Relaxed structures: Pmmn RuB2(100) on P63/mmc Ru(0001)

2 cells of RuB2(100) on 6 of Ru(0001), with [010] along [1-100]; the film is strained by +0.7% and +0.3% in the plane and −0.1% along its normal. The learned potential PET-MAD placed the film on the substrate, for up to three pairs of terminations. DFT then relaxed up to 6 Å on each side of the interface, with the rest of the substrate held and the rest of the film rigid, and the same atoms of each slab alone.

The strained slab of Pmmn RuB2(100) alone (32 B and 16 Ru atoms), relaxed in r2SCAN+rVV10:
48
Lattice="0 4.6751 0 -8.0975 0 0 0 0 23.04" pbc="T T F"
B -4.262 1.653 6.584
B -0.213 1.653 6.584
B -4.262 4.621 6.584
B -0.213 4.621 6.584
Ru -6.341 0.8 6.737
Ru -2.292 0.8 6.737
Ru -5.144 3.137 7.829
Ru -1.095 3.137 7.829
B -7.208 2.236 7.909
B -3.159 2.236 7.909
B -7.208 4.038 7.909
B -3.159 4.038 7.909
B -4.29 1.72 9.346
B -0.241 1.72 9.346
B -4.29 4.554 9.345
B -0.242 4.554 9.345
Ru -6.38 0.799 9.443
Ru -2.331 0.799 9.443
B -7.259 2.216 10.798
B -3.21 2.216 10.798
Ru -5.175 3.137 10.757
Ru -1.126 3.137 10.757
B -7.259 4.058 10.798
B -3.21 4.058 10.798
Ru -6.412 0.8 12.244
Ru -2.363 0.8 12.244
B -4.329 1.716 12.232
B -0.281 1.716 12.232
B -4.328 4.557 12.229
B -0.28 4.557 12.229
Ru -5.198 3.139 13.597
Ru -1.149 3.139 13.597
B -7.289 2.228 13.665
B -3.24 2.228 13.665
B -7.287 4.048 13.666
B -3.238 4.048 13.666
B -4.373 1.7 15.12
B -0.324 1.7 15.12
B -4.371 4.573 15.116
B -0.322 4.573 15.116
Ru -6.454 0.801 15.154
Ru -2.405 0.801 15.154
Ru -5.209 3.14 16.333
Ru -1.16 3.14 16.333
B -7.286 2.296 16.393
B -3.237 2.296 16.393
B -7.283 3.985 16.399
B -3.235 3.985 16.399
